Relaxed surfaces of SrTiN2 (P4/nmm)

Miller indices refer to the conventional cell with roughly a = 3.9 Å, c = 7.7 Å. A slab's termination, or an adsorbate's site, needn't be the most stable one. Unless it was free, the lattice is the bulk crystal's, which may come from another functional.

A (301) slab (36 N, 18 Sr and 18 Ti atoms), relaxed in r2SCAN:
72
Lattice="3.8791 0 0 0 23.4413 0 0 0 27.927" pbc="T T F"
Sr 0.97 6.18 8.05
N 0.97 8.608 8.515
N 2.909 11.154 8.544
Ti 0.97 10.386 8.561
N 0.97 3.424 9.087
Sr 0.97 13.791 9.132
Ti 2.909 3.837 9.396
N 2.909 5.717 9.544
N 0.97 16.223 9.676
Ti 0.97 18.005 9.732
N 2.909 18.772 9.719
Sr 2.909 8.299 10.159
Sr 0.97 21.449 10.31
N 0.97 10.836 10.483
Ti 2.909 11.51 10.529
N 2.909 13.342 10.784
N 0.97 0.436 10.883
Ti 0.97 2.219 10.908
N 2.909 2.973 11.082
Sr 2.909 15.914 11.32
Sr 0.97 5.491 11.594
N 0.97 18.459 11.654
Ti 2.909 19.144 11.698
N 2.909 20.98 11.957
N 0.97 8.092 12.12
Ti 0.97 9.9 12.343
N 2.909 10.564 12.402
Sr 2.909 0.12 12.532
Sr 0.97 13.146 12.817
N 0.97 2.651 12.972
Ti 2.909 3.315 13.131
N 0.97 15.724 13.301
N 2.909 5.116 13.388
Ti 0.97 17.534 13.513
N 2.909 18.202 13.575
Sr 2.909 7.687 13.923
Sr 0.97 20.786 14.004
N 0.97 10.272 14.352
Ti 2.909 10.94 14.414
N 0.97 23.358 14.539
N 2.909 12.749 14.626
Ti 0.97 1.717 14.796
N 2.909 2.381 14.955
Sr 2.909 15.327 15.11
Sr 0.97 4.913 15.395
N 0.97 17.91 15.525
Ti 2.909 18.573 15.584
N 2.909 20.381 15.807
N 0.97 7.493 15.97
Ti 0.97 9.33 16.229
N 2.909 10.014 16.273
Sr 2.909 22.982 16.333
Sr 0.97 12.56 16.607
N 0.97 2.059 16.845
Ti 2.909 2.813 17.019
N 2.909 4.596 17.044
N 0.97 15.132 17.143
Ti 0.97 16.963 17.398
N 2.909 17.638 17.444
Sr 2.909 7.024 17.617
Sr 0.97 20.175 17.768
N 0.97 9.701 18.208
Ti 2.909 10.469 18.195
N 2.909 12.251 18.251
N 0.97 22.757 18.383
Ti 0.97 1.195 18.531
N 2.909 1.608 18.84
Sr 2.909 14.682 18.795
N 0.97 17.32 19.383
Ti 2.909 18.087 19.366
N 2.909 19.865 19.412
Sr 2.909 22.294 19.877
